Relaxed surfaces of CuAlSeTe (I212121)

Miller indices refer to the conventional cell with roughly a = 5.8 Å, b = 5.8 Å, c = 11.4 Å. A slab's termination, or an adsorbate's site, needn't be the most stable one. Unless it was free, the lattice is the bulk crystal's, which may come from another functional.

A (101) slab (6 Al, 6 Cu, 6 Se and 6 Te atoms), relaxed in r2SCAN+rVV10 with the first 10 atoms held:
24
Lattice="5.7608 0 0 -2.8804 6.3579 0 0 0 28.9568" pbc="T T F"
Cu -1.44 3.657 11.53
Se 2.88 1.844 12.279
Al 4.321 0.036 12.926
Te -0.045 4.387 13.525
Al 1.44 2.381 14.123
Se 0 0.572 14.771
Cu -1.44 5.117 15.52
Te 2.925 3.073 16.099
Cu 4.321 1.029 16.678
Se 0 5.575 17.427
Se 2.901 4.353 7.253
Te 2.735 0.517 7.993
Al 3.865 2.72 8.568
Al 1.4 5.017 8.926
Se 0.111 3.1 9.763
Cu 1.705 1.285 10.198
Te 2.939 5.735 10.918
Al 1.42 3.76 18.094
Te -0.028 1.674 18.716
Al -1.268 6.094 19.458
Se 2.982 4.197 19.892
Cu 3.857 1.875 20.354
Cu 1.398 5.587 20.795
Te 2.448 0.426 21.816

A (010) slab (8 Al, 8 Cu, 8 Se and 8 Te atoms), relaxed in r2SCAN+rVV10:
32
Lattice="5.7803 0 0 0 11.3261 0 0 0 25.7815" pbc="T T F"
Te 1.719 11.125 8.065
Te 1.707 5.446 8.297
Cu 5.752 7.115 8.409
Se 4.181 8.698 8.53
Se 4.359 2.858 8.682
Al 0.094 1.201 9.265
Cu 0.056 10.031 9.768
Cu 2.559 1.439 9.866
Al 5.775 4.331 9.934
Al 2.919 7.23 9.85
Se 1.401 8.521 11.325
Te 4.289 0.052 11.412
Se 1.362 2.861 11.423
Te 4.298 5.741 11.534
Al 2.81 9.677 12.832
Al 5.7 1.65 12.949
Cu 2.96 4.084 12.916
Cu 0.07 7.243 12.866
Te 1.407 5.586 14.248
Se 4.252 8.466 14.358
Te 1.399 11.274 14.369
Se 4.291 2.805 14.457
Al 2.885 6.995 15.848
Al 0.029 4.096 15.932
Cu 5.449 9.887 15.915
Cu 2.946 1.295 16.014
Al 2.984 10.126 16.516
Se 1.469 8.468 17.1
Se 1.291 2.628 17.252
Cu 2.862 4.211 17.372
Te 4.597 5.88 17.485
Te 4.609 0.202 17.716

A (110) slab (6 Al, 6 Cu, 6 Se and 6 Te atoms), relaxed in r2SCAN+rVV10 with the first 8 atoms held:
24
Lattice="6.98 0 0 -2.2093 6.6211 0 0 0 24.5254" pbc="T T F"
Se 4.073 0.81 11.21
Cu 6.319 1.746 11.243
Al 1.758 5.032 11.243
Se -0.483 4.173 11.276
Te 0.625 0.867 13.251
Cu 3.063 1.587 13.283
Te 2.973 4.126 13.315
Al -1.566 4.922 13.283
Se -0.559 4.249 6.798
Se 4.036 0.978 7.166
Cu 1.345 5.28 7.668
Al 6.016 2.196 7.757
Cu -1.389 4.642 9.001
Te 0.53 0.677 9.196
Al 2.95 1.575 9.196
Te 3.037 4.167 9.157
Se 4.092 0.743 15.318
Se -0.451 4.111 15.257
Al 6.313 1.685 15.388
Cu 1.975 4.728 15.624
Al 2.662 2.154 16.616
Cu 5.034 5.164 16.73
Te 0.567 0.932 17.53
Te 3.025 4.275 17.898

A (011) slab (6 Al, 6 Cu, 6 Se and 6 Te atoms), relaxed in r2SCAN+rVV10 with the first 10 atoms held:
24
Lattice="5.7803 0 0 2.8902 6.3535 0 0 0 29.1268" pbc="T T F"
Cu 2.89 5.618 11.727
Te 4.335 1.285 12.265
Al 5.78 3.309 12.902
Se 4.381 5.136 13.589
Al 2.89 0.608 14.276
Te 1.445 2.632 14.912
Cu 2.89 4.653 15.45
Se 4.289 0.088 16.156
Cu 5.78 1.876 16.862
Te 4.335 3.897 17.4
Te 7.16 4.961 6.92
Al 5.253 0.462 8.298
Se 4.259 2.579 8.326
Al 5.825 4.255 9.01
Te 4.386 6.339 9.782
Cu 2.921 2.05 10.27
Se 7.189 3.824 10.994
Al 5.828 5.892 18.095
Se 1.512 1.412 18.694
Al 2.96 3.195 19.52
Cu 5.522 1.405 20.229
Te 7.353 5.339 20.158
Cu 5.557 3.908 20.945
Se 3.93 2.499 21.556

A (101) slab (8 Al, 8 Cu, 8 Se and 8 Te atoms), relaxed in r2SCAN+rVV10 with the first 11 atoms held:
32
Lattice="5.7608 0 0 -2.8804 6.3579 0 0 0 34.1053" pbc="T T F"
Te -0.045 4.387 13.525
Al 1.44 2.381 14.123
Se 0 0.572 14.771
Cu -1.44 5.117 15.52
Te 2.925 3.073 16.099
Cu 4.321 1.029 16.678
Se 0 5.575 17.427
Al 1.44 3.766 18.075
Te -0.045 1.76 18.673
Al -1.44 6.111 19.272
Se 2.88 4.303 19.919
Se 2.919 4.365 7.215
Te 2.758 0.535 7.947
Al 3.884 2.737 8.534
Al 1.408 5.024 8.88
Se 0.131 3.108 9.729
Cu 1.726 1.293 10.152
Te 2.958 5.749 10.866
Cu -1.452 3.67 11.462
Se 2.893 1.834 12.237
Al 4.36 0.029 12.885
Cu 4.323 2.49 20.688
Te 2.935 0.437 21.272
Cu 1.494 4.776 21.866
Se -0.002 3.002 22.596
Al 1.427 1.182 23.247
Te 2.87 5.45 23.899
Al -1.26 3.504 24.638
Se 2.983 1.611 25.055
Cu 0.981 5.648 25.524
Cu 1.407 3.005 25.964
Te -0.421 4.197 26.994
